Relaxed surfaces of PtSnS (P213)

Miller indices refer to the conventional cell with roughly a = 6.1 Å. A slab's termination, or an adsorbate's site, needn't be the most stable one. Unless it was free, the lattice is the bulk crystal's, which may come from another functional.

A (100) slab (8 Pt, 8 S and 8 Sn atoms), relaxed in r2SCAN:
24
Lattice="6.1634 0 0 0 6.1634 0 0 0 24.994" pbc="T T F"
S 2.105 2.013 7.23
Pt 6.011 2.586 7.72
Sn 0.732 4.931 7.714
Pt 2.987 6.105 7.95
Sn 3.747 3.632 8.37
S 5.247 0.546 8.47
Sn 2.326 1.045 10.287
S 0.845 4.189 10.36
Pt 6.106 0.197 10.945
Pt 3.082 3.433 10.975
Sn 5.454 2.621 11.598
S 3.842 5.681 11.634
S 2.321 2.599 13.36
Sn 0.709 5.703 13.396
Pt 3.081 0.351 14.019
Pt 0.058 3.279 14.049
S 5.319 1.107 14.634
Sn 3.838 4.127 14.707
S 0.917 3.628 16.524
Sn 2.416 0.55 16.624
Pt 3.177 3.023 17.044
Sn 5.431 1.849 17.28
Pt 0.153 5.668 17.274
S 4.059 5.095 17.764

A (210) slab (16 Pt, 16 S and 16 Sn atoms), relaxed in r2SCAN:
48
Lattice="6.1634 0 0 0 13.7817 0 0 0 25.2493" pbc="T T F"
Sn 5.305 0.323 7.828
S 5.633 10.431 8.024
S 1.901 12.924 7.974
Sn 3.589 3.421 8.131
Pt 3.575 11.375 8.208
S 4.018 7.219 8.275
Pt 0.001 8.187 8.54
S 0.065 3.135 8.639
Sn 2.452 9.101 8.874
Pt 3.023 0.832 9.105
Sn 0.831 5.723 9.056
Pt 0.083 12.336 9.599
Pt 3.265 5.476 9.882
Sn 3.927 12.018 10.799
S 3.861 1.808 10.983
S 5.428 5.233 10.974
Sn 5.433 8.69 11.041
Pt 6.078 2.852 11.155
Sn 0.74 0.351 11.421
Pt 3.037 9.599 11.403
S 0.813 10.618 11.493
Sn 2.34 3.746 11.568
S 2.369 7.227 11.783
Pt 3.139 0.059 12.555
Pt 0.057 6.832 12.694
S 5.451 13.445 13.466
Sn 5.422 3.145 13.682
Sn 3.822 6.54 13.829
S 3.894 10.055 13.756
Pt 6.119 11.074 13.846
Pt 2.996 4.039 14.095
Sn 2.351 11.983 14.208
S 2.347 1.658 14.275
S 0.779 5.083 14.266
Sn 0.845 8.655 14.45
Pt 0.183 1.415 15.367
Pt 3.165 8.337 15.651
Pt 6.105 6.059 16.144
Sn 3.912 1.168 16.194
Sn 5.534 11.571 16.375
S 3.147 3.756 16.61
Pt 3.083 12.486 16.709
Pt 0.494 9.298 17.041
S 0.936 13.454 16.974
Sn 0.508 3.47 17.118
S 2.552 10.241 17.225
S 4.983 7.749 17.275
Sn 2.224 6.567 17.422

A (111) slab (24 Pt, 24 S and 24 Sn atoms), relaxed in r2SCAN with the first 24 atoms held:
72
Lattice="8.7163 0 0 0 15.0971 0 0 0 24.1057" pbc="T T F"
Sn 4.358 2.516 10.698
Sn 0 10.065 10.698
Pt 0 0 11.097
Pt 4.358 7.549 11.097
Pt 6.626 3.723 11.242
Pt 2.179 3.877 11.242
Pt 8.628 7.497 11.242
Pt 2.268 11.272 11.242
Pt 6.537 11.425 11.242
Pt 4.269 15.046 11.242
S 0 5.032 11.717
S 4.358 12.581 11.717
Sn 6.537 0.059 12.561
Sn 1.14 1.858 12.561
Sn 5.397 5.632 12.561
Sn 2.179 7.607 12.561
Sn 5.499 9.406 12.561
Sn 1.039 13.181 12.561
S 3.214 0.66 13.407
S 6.537 2.453 13.407
S 3.323 4.435 13.407
S 7.572 8.209 13.407
S 2.179 10.002 13.407
S 7.681 11.983 13.407
Sn 2.405 5.467 6.413
Sn 2.709 14.411 6.408
S 4.391 2.51 6.822
S 8.703 10.085 6.848
Pt 0.128 5.074 7.608
Pt 4.26 12.698 7.618
Pt 2.948 1.258 8.179
Pt 4.007 4.347 8.184
Pt 1.674 9.484 8.33
Pt 8.389 11.848 8.312
Pt 5.987 2.01 8.413
Pt 7.342 8.976 8.36
Sn 1.174 3.121 8.887
Sn 6.541 4.998 8.862
Sn 5.504 10.741 8.869
Sn 5.435 14.58 8.902
Sn 1.092 7.051 8.956
Sn 2.075 12.497 8.953
S 3.203 5.775 9.848
S 7.777 1.93 9.874
S 6.49 7.444 9.857
S 3.415 9.468 9.857
S 7.528 13.318 9.857
S 2.126 14.963 9.854
Sn 0 5.032 14.413
Sn 4.36 12.581 14.406
Pt 4.357 2.516 14.473
Pt 0.002 10.068 14.473
Pt 8.571 2.418 14.858
Pt 2.335 6.214 14.859
Pt 6.525 6.464 14.857
Pt 4.214 9.967 14.858
Pt 6.698 13.761 14.859
Pt 2.167 14.018 14.856
S 4.357 7.549 15.345
S 0.002 0.001 15.35
Sn 5.401 0.689 15.99
Sn 2.257 2.53 15.992
Sn 5.418 4.331 15.99
Sn 1.041 8.241 15.99
Sn 6.615 10.08 15.987
Sn 1.066 11.88 15.989
S 3.049 0.203 16.97
S 7.024 2.54 16.965
S 3.011 4.809 16.974
S 7.402 7.744 16.964
S 2.663 10.087 16.973
S 7.365 12.367 16.965

A (110) slab (12 Pt, 12 S and 12 Sn atoms), relaxed in r2SCAN:
36
Lattice="6.1634 0 0 0 8.7163 0 0 0 27.2456" pbc="T T F"
S 2.303 7.84 7.179
S 3.849 3.541 8.096
Pt 5.999 4.402 8.212
Sn 2.191 5.508 8.33
Pt 0.241 8.387 8.356
Sn 0.768 2.103 9.098
Sn 3.859 8.657 9.108
Pt 3.141 2.278 10.233
Sn 5.365 5.543 10.428
S 0.747 7.547 10.477
Pt 3.01 6.58 10.554
S 5.47 2.173 11.291
S 2.343 4.317 11.499
Pt 6.105 0.015 12.463
Sn 2.363 1.077 12.471
Pt 0.076 4.24 12.509
S 3.816 7.719 12.599
Sn 3.826 4.358 13.56
Sn 0.745 6.537 13.686
S 0.734 3.177 14.647
Pt 3.157 6.656 14.737
Sn 5.445 1.102 14.775
Pt 3.023 2.164 14.782
S 5.425 6.578 15.747
S 2.388 0.006 15.955
Pt 6.092 4.316 16.691
S 3.829 3.348 16.769
Sn 2.283 5.352 16.818
Pt 0.06 8.618 17.013
Sn 3.849 0.076 18.148
Sn 0.778 2.238 18.138
Pt 3.322 2.509 18.889
Sn 5.273 5.387 18.915
Pt 2.917 6.493 19.034
S 0.767 7.355 19.149
S 5.385 3.055 20.066
